Relaxed surfaces of Ca3Ge2O7 (Cmc21)

Miller indices refer to the conventional cell with roughly a = 19.3 Å, b = 5.2 Å, c = 5.2 Å. A slab's termination, or an adsorbate's site, needn't be the most stable one. Unless it was free, the lattice is the bulk crystal's, which may come from another functional.

A (100) slab (12 Ca, 8 Ge and 28 O atoms), relaxed in r2SCAN:
48
Lattice="5.2852 0 0 0 5.2797 0 0 0 32.0925" pbc="T T F"
O 4.205 0.081 7.515
O 1.08 2.721 7.515
Ca 1.246 0.311 7.693
Ca 4.039 2.951 7.693
O 2.858 1.672 9.181
O 2.427 4.312 9.181
Ge 3.956 0.146 9.361
Ge 1.329 2.785 9.361
O 0.21 1.251 9.621
O 5.075 3.89 9.621
O 3.645 0.191 11.248
O 1.64 2.831 11.248
Ca 3.982 2.606 11.261
Ca 1.303 5.246 11.261
O 0.176 1.28 12.888
O 5.109 3.92 12.888
Ge 3.959 0.133 13.128
Ge 1.327 2.773 13.128
O 2.819 1.629 13.319
O 2.466 4.268 13.319
Ca 1.283 0.26 14.838
Ca 4.002 2.9 14.838
O 4.195 0.102 14.992
O 1.091 2.742 14.992
O 1.552 0.102 17.1
O 3.733 2.742 17.1
Ca 3.926 0.26 17.254
Ca 1.36 2.9 17.254
O 0.176 1.629 18.774
O 5.109 4.268 18.774
Ge 1.316 0.133 18.965
Ge 3.969 2.773 18.965
O 2.819 1.28 19.205
O 2.466 3.92 19.205
O 1.002 0.191 20.845
Ca 1.34 2.606 20.831
O 4.283 2.831 20.845
Ca 3.946 5.246 20.831
O 2.852 1.251 22.472
O 2.433 3.89 22.472
Ge 1.314 0.146 22.731
Ge 3.972 2.785 22.731
O 0.216 1.672 22.911
O 5.069 4.312 22.911
Ca 3.889 0.311 24.4
Ca 1.396 2.951 24.4
O 1.563 0.081 24.577
O 3.723 2.721 24.577

A (010) slab (24 Ca, 16 Ge and 56 O atoms), relaxed in r2SCAN:
96
Lattice="5.2797 0 0 0 19.1791 0 0 0 25.234" pbc="T T F"
O 1.182 1.922 7.641
O 1.75 7.666 7.64
O 1.75 11.513 7.64
O 1.182 17.257 7.641
O 2.989 0 8.219
O 5.223 9.59 8.208
Ca 0.108 0 8.307
Ca 2.824 9.59 8.301
Ge 2.588 1.806 8.705
Ca 0.059 3.593 8.671
O 2.939 3.634 8.749
Ca 2.872 5.997 8.671
O 5.27 5.958 8.749
Ge 0.343 7.785 8.703
Ge 0.343 11.394 8.703
Ca 2.872 13.182 8.671
O 5.27 13.221 8.749
O 2.939 15.545 8.749
Ca 0.059 15.586 8.671
Ge 2.588 17.373 8.705
O 4.319 1.645 9.713
O 3.893 7.949 9.713
O 3.893 11.23 9.713
O 4.319 17.534 9.713
O 1.715 1.61 10.287
O 1.216 7.982 10.285
O 1.216 11.197 10.285
O 1.715 17.569 10.287
O 0.225 3.733 11.049
O 2.706 5.859 11.046
O 2.706 13.32 11.046
O 0.225 15.446 11.049
Ca 2.723 3.575 11.206
Ca 0.209 6.017 11.205
Ca 0.209 13.162 11.205
Ca 2.723 15.604 11.206
Ca 3.026 0 11.307
Ge 0.148 1.861 11.291
Ge 2.784 7.729 11.289
Ca 5.185 9.59 11.309
Ge 2.784 11.45 11.289
Ge 0.148 17.318 11.291
O 0.079 0 11.639
O 2.852 9.59 11.639
O 3.926 2.075 12.401
O 4.283 7.514 12.402
O 4.283 11.665 12.402
O 3.926 17.104 12.401
O 1.286 2.075 12.833
O 1.643 7.514 12.832
O 1.643 11.665 12.832
O 1.286 17.104 12.833
O 2.719 0 13.595
O 0.212 9.59 13.595
Ca 0.387 0 13.927
Ge 2.787 1.861 13.943
Ge 0.145 7.729 13.945
Ca 2.545 9.59 13.925
Ge 0.145 11.45 13.945
Ge 2.787 17.318 13.943
Ca 0.083 3.575 14.028
Ca 2.849 6.017 14.029
Ca 2.849 13.162 14.029
Ca 0.083 15.604 14.028
O 2.865 3.733 14.185
O 0.066 5.859 14.188
O 0.066 13.32 14.188
O 2.865 15.446 14.185
O 4.355 1.61 14.947
O 3.856 7.982 14.949
O 3.856 11.197 14.949
O 4.355 17.569 14.947
O 1.679 1.645 15.521
O 1.253 7.949 15.521
O 1.253 11.23 15.521
O 1.679 17.534 15.521
Ge 5.228 1.806 16.529
O 0.299 3.634 16.485
O 2.63 5.958 16.485
Ge 2.983 7.785 16.531
Ge 2.983 11.394 16.531
O 2.63 13.221 16.485
O 0.299 15.545 16.485
Ge 5.228 17.373 16.529
Ca 2.698 3.593 16.563
Ca 0.232 5.997 16.563
Ca 0.232 13.182 16.563
Ca 2.698 15.586 16.563
Ca 2.748 0 16.927
Ca 0.184 9.59 16.933
O 0.349 0 17.015
O 2.583 9.59 17.026
O 3.822 1.922 17.593
O 4.39 7.666 17.594
O 4.39 11.513 17.594
O 3.822 17.257 17.593

A (111) slab (18 Ca, 12 Ge and 42 O atoms), relaxed in r2SCAN with the first 27 atoms held:
72
Lattice="7.4706 0 0 1.8696 9.7697 0 0 0 25.8038" pbc="T T F"
O 6.888 7.823 10.926
O 8.492 5.711 10.961
O 4.76 9.44 11.176
O 2.703 7.737 11.367
Ge 2.887 9.63 11.472
Ge 6.629 9.631 11.466
O 1.161 1.726 11.642
O 8.492 9.768 11.751
O 4.569 1.663 11.963
Ca 4.873 3.899 12.32
Ca 1.084 3.888 12.372
O 3.139 5.402 12.547
O 6.373 5.826 12.632
Ca 8.366 7.45 12.844
Ca 4.656 7.454 12.82
O 6.373 9.034 13.257
O 3.139 9.459 13.337
Ca 3.003 1.168 13.691
Ca 6.685 1.158 13.743
O 6.762 3.437 13.878
O 2.699 3.374 14.199
O 8.491 5.517 14.218
Ge 2.89 5.231 14.414
Ge 6.619 5.23 14.421
O 4.753 4.997 14.627
O 3.149 7.109 14.593
O 8.491 8.725 14.843
O 6.879 0.537 7.304
O 6.646 8.767 7.522
O 2.526 0.37 7.811
Ge 5.107 0.656 7.853
O 4.785 2.37 8.043
Ge 0.925 0.878 8.106
O 0.926 2.519 8.708
Ca 4.876 4.572 8.782
Ca 1.14 4.688 8.827
O 6.771 6.08 8.871
O 2.71 6.426 8.892
Ca 8.358 7.987 9.046
Ca 4.931 8.17 9.017
O 2.467 9.69 9.617
O 5.007 0.415 9.693
Ca 3.014 1.891 9.963
O 3.104 4.141 10.235
Ca 6.693 1.912 10.276
O 6.403 4.078 10.586
O 4.772 6.271 10.555
Ge 2.924 5.996 10.7
Ge 6.62 5.951 10.725
O 6.431 7 15.114
Ge 2.891 8.864 15.149
Ge 6.615 8.921 15.16
O 4.968 1.056 15.302
O 4.763 9.119 15.317
O 0.795 0.957 15.574
Ca 1.056 3.134 15.722
Ca 4.877 3.161 16.059
O 6.875 4.628 16.188
O 2.493 5.155 16.307
Ca 8.264 6.874 16.663
Ca 4.767 6.636 16.766
O 2.778 8.491 16.997
O 6.743 8.821 17.024
Ca 6.641 0.494 17.143
O 2.863 2.527 17.235
Ca 2.818 0.308 17.268
Ge 2.775 4.187 17.828
O 6.536 2.727 17.863
Ge 6.93 4.441 18.035
O 4.354 4.745 18.155
O 6.63 6.112 18.303
O 1.222 4.406 18.599

A (001) slab (12 Ca, 8 Ge and 28 O atoms), relaxed in r2SCAN with the first 20 atoms held:
48
Lattice="5.2852 0 0 -2.6426 9.5895 0 0 0 25.227" pbc="T T F"
Ca 3.982 0 11.133
O 1.639 0 11.346
Ge 1.326 1.878 11.294
O 1.09 3.741 11.26
O -1.553 5.848 11.26
Ge -1.317 7.712 11.294
Ca 4.002 3.586 11.421
Ca 1.359 6.004 11.421
O -0.178 1.634 12.437
O 2.464 7.955 12.437
O 2.464 2.066 12.79
O -0.178 7.523 12.79
Ca 1.304 0 13.773
Ge 3.959 1.878 13.934
O 4.195 3.741 13.9
O 1.553 5.848 13.9
Ge 1.317 7.712 13.934
O 3.646 0 13.986
Ca 1.284 3.586 14.061
Ca -1.359 6.004 14.061
O 2.453 1.983 7.624
O -0.189 7.607 7.624
Ca 1.458 0 8.347
O 3.893 0 8.574
Ge 3.829 1.925 8.731
Ca 1.312 3.612 8.735
O 4.262 3.71 8.724
O 1.62 5.88 8.724
Ca -1.33 5.978 8.735
Ge 1.186 7.664 8.731
O 0.239 1.633 9.691
O 2.882 7.956 9.691
O 2.881 1.989 10.281
O 0.239 7.6 10.281
O 0.226 1.642 14.976
O 2.869 7.947 14.976
O 2.87 2.02 15.55
O 0.228 7.57 15.55
Ca 4.024 0 16.545
Ge 1.19 1.833 16.517
O 1.278 3.722 16.519
O -1.365 5.867 16.519
Ge -1.452 7.757 16.517
O 1.72 0 16.679
Ca 4.074 3.599 16.688
Ca 1.432 5.99 16.688
O -0.182 1.786 17.617
O 2.46 7.804 17.617
